Relaxed crystal structures

ScAl2Cr3S8 (R-3m), relaxed in r2SCAN:
{"group": "R-3m", "cell": {"a": 7.211, "c": 17.489}, "sites": [["Al", "6c", 0, 0, 0.3745], ["Cr", "9d", 0.5, 0, 0.5], ["Sc", "3a", 0, 0, 0], ["S", "6c", 0, 0, 0.2441], ["S", "18h", 0.1627, 0.8373, 0.088]]}
